Relaxed point defects in In2Te (P-3m1)

Each is one defect in a periodic cell, named by the atoms that it adds and removes. Nearby atoms may have rearranged, and its site needn't be the most stable one. Unless it was free, the lattice is the bulk crystal's, which may come from another functional.

One interstitial H atom (HIn24Te12), relaxed in r2SCAN+rVV10 with the lattice free:
37
Lattice="4.2943 -7.4389 -0.0014 0.1539 0.0857 16.7688 -0.2538 -15.0201 -16.8596" pbc="T T T"
Te -0.159 -14.93 -11.34
In 4.109 -19.896 -9.472
In 1.97 -16.191 -9.471
In 4.154 -17.4 -7.568
In 1.966 -13.705 -7.544
Te 4.149 -14.927 -5.701
Te 1.999 -11.203 -5.7
In 4.121 -19.886 -3.872
In 1.986 -16.187 -3.872
In 4.156 -12.441 -3.889
In 2.012 -8.72 -3.834
In 2.014 -13.678 -1.979
In 4.202 -10.007 -1.966
In 1.992 -6.18 -1.965
In 4.17 -17.392 -1.921
Te 4.13 -7.498 -0.28
Te 2.059 -3.734 -0.151
Te 4.149 -14.887 -0.08
Te 2.035 -11.225 -0.08
In 4.204 -20.013 1.688
In 1.917 -16.053 1.688
In 2.086 -8.678 1.741
In -0.016 -4.932 1.773
H 1.161 -14.171 2.147
In 4.162 -17.398 3.529
In 4.293 -9.869 3.691
In 2.159 -6.172 3.692
In 2.309 -13.508 3.84
Te 2.18 -3.665 5.537
Te 2.145 -11.006 5.61
Te 0.1 -7.464 5.61
In 4.298 -12.361 7.363
In 2.226 -8.598 7.418
In 4.359 -9.848 9.279
In 2.211 -6.127 9.28
Te 4.372 -7.36 11.134
Te 2.227 -3.639 11.121

One interstitial N atom (In48NTe24), relaxed in r2SCAN+rVV10 with the lattice free:
73
Lattice="0 0 11.1615 12.9586 7.4817 0 -12.9586 7.4817 0.0001" pbc="T T T"
Te -6.441 3.735 0.033
Te 6.466 3.735 0.033
Te -4.297 7.448 0.033
Te 4.322 7.448 0.033
Te -2.131 11.233 0.033
Te 2.157 11.233 0.033
Te -8.636 7.477 0.06
Te 0.013 7.461 0.06
Te 8.661 7.477 0.06
In 0.013 2.484 0.952
In -4.307 9.966 1.837
In 4.332 9.966 1.837
In -4.196 2.433 1.944
In -6.436 6.208 1.89
In -2.047 6.155 1.944
In 2.072 6.155 1.944
In 6.462 6.208 1.89
In -10.797 6.347 1.944
In 10.822 6.347 1.944
In -8.737 9.914 1.944
In 0.013 10.001 1.89
N 0.013 2.484 3.032
In -1.808 1.433 3.647
In 1.834 1.433 3.647
In 0.013 4.587 3.647
In -2.163 8.681 3.736
In 2.188 8.681 3.736
In -6.492 8.752 3.736
In 6.517 8.752 3.736
In -4.266 12.466 3.736
In 4.291 12.466 3.736
In -4.298 4.973 3.786
In 4.323 4.973 3.786
In 0.013 12.47 3.786
Te 0.013 7.447 5.565
Te -8.649 7.485 5.565
Te -4.33 7.501 5.609
Te 4.355 7.501 5.609
Te 8.674 7.485 5.565
Te -6.43 11.218 5.609
Te -2.161 11.179 5.609
Te 2.186 11.179 5.609
Te 6.456 11.218 5.609
Te -2.185 3.753 5.695
Te 2.21 3.753 5.695
Te 0.013 14.91 5.695
In -6.628 6.318 7.362
In -2.173 6.279 7.422
In 2.198 6.279 7.422
In 6.653 6.318 7.362
In 0.013 9.779 7.362
In -8.567 9.961 7.422
In 8.592 9.961 7.422
In -2.181 13.658 7.422
In 2.206 13.658 7.422
In 0.013 2.484 7.527
In -4.307 9.966 7.471
In 4.332 9.966 7.471
In -4.508 5.094 9.191
In 0.013 5.103 9.238
In 4.533 5.094 9.191
In -10.678 8.657 9.238
In 10.704 8.657 9.238
In 0.013 12.228 9.191
In -6.437 8.712 9.392
In -2.156 8.749 9.392
In 2.181 8.749 9.392
In 6.462 8.712 9.392
In -4.328 12.437 9.392
In 4.353 12.437 9.392
Te -2.243 3.787 11.021
Te 2.269 3.787 11.021
Te 0.013 14.843 11.021

One interstitial F atom (FIn48Te24), relaxed in r2SCAN+rVV10 with the lattice free:
73
Lattice="0.0003 -0.0007 11.1937 12.9733 7.4903 -0.0009 0 14.9805 -0.0011" pbc="T T T"
Te 4.317 7.462 0.02
Te 8.653 7.478 0.016
Te 2.147 11.22 0.02
Te 6.486 11.221 0.02
Te 12.965 14.948 0.014
Te 4.305 14.968 0.016
Te 8.64 14.953 0.019
Te 6.472 18.711 0.019
Te 10.811 18.71 0.02
In 12.966 9.973 1.344
In 4.211 2.5 1.833
In 2.121 6.12 1.833
In 10.874 6.302 1.835
In 4.317 9.967 1.849
In 8.747 9.99 1.833
In 10.837 13.61 1.832
In 2.084 13.793 1.834
In 8.641 17.458 1.848
In 6.477 6.222 1.856
In 6.481 13.712 1.855
In 12.966 17.459 1.855
In 2.155 8.651 3.719
In 6.539 8.754 3.719
In 4.258 12.498 3.719
In 10.802 16.141 3.718
In 6.419 16.244 3.718
In 8.7 19.988 3.718
In 2.061 1.283 3.795
In 4.33 4.982 3.768
In 10.897 8.774 3.794
F 12.966 9.963 3.786
In 12.966 12.354 3.794
In 8.627 12.472 3.767
In 12.966 19.937 3.766
Te 4.359 7.499 5.566
Te 8.657 7.479 5.588
Te 2.159 11.166 5.566
Te 6.435 11.238 5.566
Te 12.966 14.943 5.587
Te 4.301 14.969 5.587
Te 8.599 14.989 5.566
Te 6.523 18.728 5.565
Te 10.799 18.656 5.565
Te 2.227 3.767 5.699
Te 10.731 11.257 5.698
Te 12.966 22.365 5.697
In 2.213 6.284 7.429
In 6.554 6.265 7.404
In 4.317 9.967 7.446
In 8.56 9.986 7.43
In 12.966 9.966 7.442
In 2.178 13.631 7.429
In 6.404 13.755 7.404
In 10.745 13.774 7.429
In 12.966 17.373 7.403
In 4.399 17.477 7.429
In 8.641 17.458 7.445
In 10.78 21.122 7.429
In 10.736 8.679 9.247
In 12.966 12.543 9.244
In 2.223 16.169 9.247
In 4.427 5.037 9.278
In 8.531 12.527 9.278
In 12.966 19.83 9.28
In 2.162 8.742 9.386
In 6.456 8.714 9.386
In 4.332 12.446 9.386
In 6.502 16.204 9.386
In 10.796 16.232 9.385
In 8.626 19.937 9.386
Te 2.257 3.784 10.965
Te 10.701 11.274 10.964
Te 12.966 22.336 10.969

One interstitial C atom (CIn48Te24), relaxed in r2SCAN+rVV10 with the lattice free:
73
Lattice="0.0001 -0.0001 11.1781 12.948 7.4755 0 -12.948 7.4755 0.0002" pbc="T T T"
In -6.488 6.237 1.786
In -2.114 6.214 1.826
In 2.15 6.227 1.786
In 6.414 6.214 1.826
In 10.789 6.237 1.786
In -4.367 9.937 1.826
In 8.667 9.937 1.826
In -0.016 10.026 1.826
In 4.317 10.026 1.826
In 0.318 2.308 1.93
In 3.982 2.308 1.93
In -10.798 6.61 1.93
C 2.15 1.25 2.521
In -2.042 1.302 3.646
In 0.009 4.855 3.646
In 4.292 4.855 3.646
In -8.747 5.069 3.646
In -6.605 8.778 3.646
In 0.099 12.544 3.646
In -4.349 5.002 3.681
In 8.649 5.002 3.681
In -2.166 8.726 3.74
In 2.15 8.697 3.681
In 6.466 8.726 3.739
In 2.15 1.25 4.632
Te -2.174 3.747 5.527
Te 6.475 3.747 5.527
Te -6.505 3.77 5.528
Te 0.005 7.446 5.528
Te 4.296 7.446 5.528
Te -4.36 7.486 5.528
Te 8.66 7.486 5.528
Te -2.143 11.245 5.528
Te 2.15 11.208 5.527
Te 2.15 3.858 5.773
Te -8.539 7.422 5.773
Te 12.84 7.422 5.773
In -2.183 6.268 7.352
In 6.484 6.268 7.352
In -0.029 9.939 7.352
In 4.329 9.939 7.352
In -4.285 9.97 7.352
In 8.586 9.97 7.352
In -0.113 2.557 7.508
In 4.414 2.557 7.508
In -6.269 6.111 7.545
In 10.57 6.111 7.545
In 2.15 6.479 7.545
In 2.15 13.587 7.509
In 2.15 1.25 9.258
In -0.035 5.046 9.314
In 4.335 5.046 9.314
In -6.418 8.72 9.314
In -2.166 8.726 9.274
In 6.466 8.726 9.274
In 10.718 8.72 9.314
In -0.044 12.411 9.314
In 4.345 12.411 9.314
In -4.147 4.886 9.376
In 8.448 4.886 9.376
In 2.15 8.929 9.376
Te 2.15 3.816 11.025
Te -8.575 7.443 11.025
Te 12.876 7.443 11.024
Te -2.118 3.714 11.167
Te 6.419 3.714 11.167
Te -4.273 7.457 11.151
Te -0.013 7.535 11.151
Te 4.314 7.535 11.151
Te 8.573 7.457 11.151
Te -2.211 11.185 11.151
Te 6.512 11.185 11.151
Te 2.15 11.273 11.167

One interstitial P atom (In48PTe24), relaxed in r2SCAN+rVV10 with the lattice free:
73
Lattice="0.0001 -0.0001 11.2657 12.9898 7.4997 0 -12.9898 7.4997 0.0001" pbc="T T T"
Te -8.653 7.493 0.045
Te 0.001 7.502 0.045
Te 8.656 7.493 0.045
Te -6.472 3.74 0.07
Te 6.474 3.74 0.07
Te -4.312 7.481 0.07
Te 4.315 7.481 0.07
Te -2.158 11.268 0.07
Te 2.161 11.268 0.07
In 0.001 2.497 0.808
In -4.253 2.504 1.877
In 4.256 2.504 1.877
In -6.491 6.245 1.918
In -2.133 6.178 1.877
In 2.136 6.178 1.877
In 6.494 6.245 1.918
In -10.868 6.308 1.877
In 10.871 6.308 1.877
In -4.328 9.996 1.895
In 0.001 9.999 1.918
In 4.331 9.996 1.895
P 0.001 2.497 3.232
In -4.33 4.997 3.84
In 0.001 5.023 3.768
In 4.333 4.997 3.84
In -10.8 8.733 3.768
In -2.163 8.672 3.817
In 2.166 8.672 3.817
In 10.803 8.733 3.768
In -6.558 8.783 3.817
In 6.561 8.783 3.817
In -4.265 12.534 3.817
In 0.001 12.495 3.84
In 4.268 12.534 3.817
Te -6.55 3.784 5.666
Te 6.553 3.784 5.666
Te -8.678 7.508 5.712
Te -4.39 7.527 5.666
Te 0.002 7.473 5.712
Te 4.393 7.527 5.666
Te 8.681 7.508 5.712
Te -2.159 11.178 5.666
Te 2.162 11.178 5.666
Te -2.252 3.798 5.798
Te 2.255 3.798 5.798
Te 0.002 14.894 5.799
In 0.002 2.497 7.527
In -4.397 2.552 7.516
In 4.4 2.552 7.516
In -6.629 6.325 7.48
In -2.246 6.278 7.516
In 2.249 6.278 7.516
In 6.633 6.325 7.48
In 0.002 9.839 7.48
In -4.328 9.996 7.547
In 4.331 9.996 7.547
In -2.15 13.659 7.516
In 2.153 13.659 7.516
In -4.57 5.136 9.336
In 0.002 5.14 9.291
In 4.573 5.136 9.336
In -10.699 8.675 9.291
In 10.702 8.675 9.291
In 0.002 12.218 9.336
In -6.47 8.762 9.481
In -2.189 8.758 9.481
In 2.192 8.758 9.481
In 6.473 8.762 9.481
In -4.326 12.468 9.481
In 4.329 12.468 9.481
Te -2.267 3.806 11.032
Te 2.27 3.806 11.032
Te 0.002 14.877 11.032
